Relaxed surfaces of RuGeSe (Pmn21)

Miller indices refer to the conventional cell with roughly a = 3.0 Å, b = 5.5 Å, c = 6.2 Å. A slab's termination, or an adsorbate's site, needn't be the most stable one. Unless it was free, the lattice is the bulk crystal's, which may come from another functional.

A (110) slab (10 Ge, 10 Ru and 10 Se atoms), relaxed in r2SCAN+rVV10:
30
Lattice="6.226 0 0 0 6.2619 0 0 0 25.9381" pbc="T T F"
Se 3.818 3.403 7.028
Ge 5.203 0.407 7.574
Ru 6.12 2.6 7.813
Ru 3.106 5.659 7.803
Se 0.747 4.864 7.977
Ge 2.151 1.716 8.097
Ge 5.31 1.861 9.927
Se 3.884 4.898 9.864
Ru 0.036 4.177 10.259
Ru 3.119 0.91 10.391
Se 0.798 0.131 10.794
Ge 2.196 3.206 10.76
Se 3.888 0.094 12.529
Ge 5.312 3.317 12.494
Ru 0.03 5.587 12.946
Ru 3.143 2.374 12.992
Se 0.775 1.605 13.409
Ge 2.199 4.644 13.444
Se 3.911 1.568 15.144
Ge 5.309 4.754 15.178
Ru 0.006 0.789 15.547
Ru 3.149 3.784 15.679
Ge 2.197 6.1 16.011
Se 0.771 3.063 16.074
Ge 5.264 6.245 17.841
Se 3.86 3.096 17.961
Ru 6.22 2.302 18.135
Ru 3.007 5.361 18.125
Ge 2.09 1.292 18.364
Se 0.705 4.558 18.911

A (100) slab (20 Ge, 20 Ru and 20 Se atoms), relaxed in r2SCAN+rVV10:
60
Lattice="6.226 0 0 0 10.9814 0 0 0 29.473" pbc="T T F"
Se 3.764 7.873 6.974
Ru 6.053 6.85 7.327
Ge 2.057 6.042 7.541
Se 0.801 3.135 8.49
Se 0.709 8.674 8.573
Ge 5.301 5.062 8.704
Ru 3.015 4.213 8.835
Ru 3.107 9.443 8.795
Ge 5.188 10.557 9.023
Se 3.866 2.292 10.08
Ge 2.179 0.329 10.176
Ru 0.006 1.377 10.229
Se 3.901 7.804 10.246
Ge 2.184 5.892 10.315
Ru 0.003 6.981 10.252
Se 0.792 3.165 11.658
Ru 3.152 4.033 11.7
Ge 5.335 5.099 11.698
Se 0.774 8.685 11.751
Ru 3.13 9.548 11.763
Ge 5.298 10.62 11.814
Ge 2.202 0.388 13.208
Ru 0.025 1.44 13.215
Se 3.898 2.317 13.209
Ge 2.196 5.846 13.247
Ru 0.028 6.914 13.239
Se 3.89 7.788 13.246
Se 0.783 3.182 14.719
Ru 3.142 4.061 14.725
Ge 5.31 5.117 14.707
Ru 3.142 9.552 14.748
Se 0.783 8.673 14.754
Ge 5.31 10.608 14.766
Ge 2.196 0.355 16.226
Ru 0.028 1.423 16.234
Se 3.89 2.297 16.227
Ge 2.202 5.879 16.265
Ru 0.025 6.931 16.258
Se 3.898 7.808 16.264
Se 0.774 3.195 17.722
Ru 3.13 4.058 17.71
Ge 5.298 5.129 17.659
Se 0.792 8.656 17.815
Ru 3.152 9.523 17.773
Ge 5.335 10.589 17.775
Ge 2.184 0.401 19.158
Ru 0.003 1.491 19.221
Se 3.901 2.314 19.227
Ru 0.006 6.868 19.244
Ge 2.179 5.819 19.297
Se 3.866 7.782 19.393
Ge 5.188 5.066 20.45
Ru 3.015 9.704 20.638
Ru 3.107 3.953 20.678
Ge 5.301 10.553 20.769
Se 0.709 3.183 20.9
Se 0.801 8.626 20.983
Ge 2.057 0.552 21.932
Ru 6.053 1.359 22.146
Se 3.764 2.383 22.499

A (010) slab (6 Ge, 6 Ru and 6 Se atoms), relaxed in r2SCAN+rVV10:
18
Lattice="3.0106 0 0 0 6.226 0 0 0 31.7604" pbc="T T F"
Se 1.505 0.033 7.114
Ru 0 6.047 8.971
Ge 0 4.1 10.159
Ge 1.505 0.84 10.657
Ru 1.505 2.984 11.773
Se 1.505 5.392 12.706
Se 0 2.254 13.549
Ru 0 6.117 14.462
Ge 0 3.95 15.504
Ge 1.505 0.837 16.256
Ru 1.505 3.004 17.298
Se 1.505 5.367 18.212
Se 0 2.279 19.054
Ru 0 6.097 19.987
Ge 0 3.953 21.104
Ge 1.505 0.987 21.602
Ru 1.505 2.934 22.789
Se 0 3.146 24.646

A (011) slab (8 Ge, 8 Ru and 8 Se atoms), relaxed in r2SCAN+rVV10 with the first 10 atoms held:
24
Lattice="3.0106 0 0 0 8.3013 0 0 0 30.5612" pbc="T T F"
Se 1.505 8.23 12.405
Ru 0 1.651 13.223
Ru 1.505 5.873 13.303
Ge 1.505 3.551 13.95
Se 0 6.469 15.115
Ge 0 0.719 15.446
Se 1.505 3.56 16.523
Ru 0 5.283 17.341
Ru 1.505 1.203 17.421
Ge 1.505 7.182 18.068
Ge 0 0.591 7.813
Se 1.505 4.587 8.233
Ru 1.505 2.208 9.127
Ru 0 6.316 9.114
Ge 1.505 8.145 9.93
Se 0 2.825 10.949
Ge 0 5.36 11.305
Se 0 1.826 19.244
Ge 0 4.412 19.608
Se 1.505 7.226 20.545
Ru 0 0.636 21.381
Ru 1.505 4.918 21.579
Ge 1.505 2.566 22.06
Se 0 6.099 23.159
